Crystal record: Ti3GaVSe8 (R3m)

Ti3GaVSe8 was derived from Mn3GaVSe8 (R3m; itself a constructed crystal) by replacing Mn by Ti.

We optimised the atoms and lattice with plane-wave PBEsol in VASP, keeping the symmetry. We then ran rMS-RPBEl (VASP) and r2SCAN (GPAW) on the result. For comparison we relaxed it with the machine-learned potential PET-OMat-S.

Computing times, on virtual CPUs of a shared Intel Xeon server
Method | k-points | One run
PBEsol (VASP) | 5×5×5 | not given
rMS-RPBEl (VASP) | 5×5×5 | not given
r2SCAN (GPAW) | 5×5×5 | 8.6 min on 8 CPUs
HSE06 (VASP) | 3×3×3 | not given
PET-OMat-S | n/a | under 1 s on 1 CPU
PBEsol+DMFT (w2dynamics) | 6×6×6 | not given
One run is the wall time to compute the 13-atom cell from scratch, at fixed geometry with those k-points, plus any analysis of its bands, orbitals and charges, which differs between methods. DMFT's k-points and times are for primitive cells, which can have fewer atoms, and one run covers its bands and all the iterations of its loop.

rMS-RPBEl is a regularised meta-GGA “made simple”, meant for molecules on metals. The density of states is a broadened average over interpolated bands, and can be 20% or more from the value at the Fermi level itself. The spins were started parallel, and another order may lie lower.

The crystal is trigonal (R3m). Its primitive cell in POSCAR format:
Ti3GaVSe8
1.0
0 -4.2006 5.8837
3.6378 2.1003 5.8837
-3.6378 2.1003 5.8837
V Ti Ga Se
1 3 1 8
Direct
0.137 0.137 0.137
0.1471 0.7065 0.1471
0.1471 0.1471 0.7065
0.7065 0.1471 0.1471
0.5388 0.5388 0.5388
0.4021 0.4021 0.4021
0.905 0.905 0.905
0.3915 0.9453 0.3915
0.3915 0.3915 0.9453
0.9453 0.3915 0.3915
0.9002 0.4293 0.9002
0.9002 0.9002 0.4293
0.4293 0.9002 0.9002

Property | Method and value
Formation energy (eV/atom) | PBEsol gives −0.998, PET-OMat-S gives −0.976
Spin moment per atom (μB) | PBEsol gives 0.15, rMS-RPBEl gives 0.15, r2SCAN gives 0.15
Volume per atom (Å³) | PBEsol gives 20.75, PET-OMat-S gives 22.23
Bulk modulus (GPa) | PET-OMat-S gives 48
Density of states within 0.4 eV of E_F (states/eV per atom) | PBEsol gives 0.44, rMS-RPBEl gives 0.27, r2SCAN gives 0.26

It has no band gap in PBEsol, and the states at the Fermi level are mainly Ti d. Dynamical mean-field theory (PBEsol+DMFT in w2dynamics; U = 3.7 eV and J = 0.57 eV on Ti d; U = 4.9 eV and J = 0.64 eV on V d; a static U of 3 eV on Se p) describes the paramagnet at 600 K. Such results depend on U and J, and some true Mott insulators stay metals. The paramagnet is a bad metal, in which d electrons of V scatter too strongly to form quasiparticles, so it has no mass enhancement. It has unscreened d moments of up to 2.0 μB.

At 0 K, PET-OMat-S finds no imaginary vibration at the zone centre.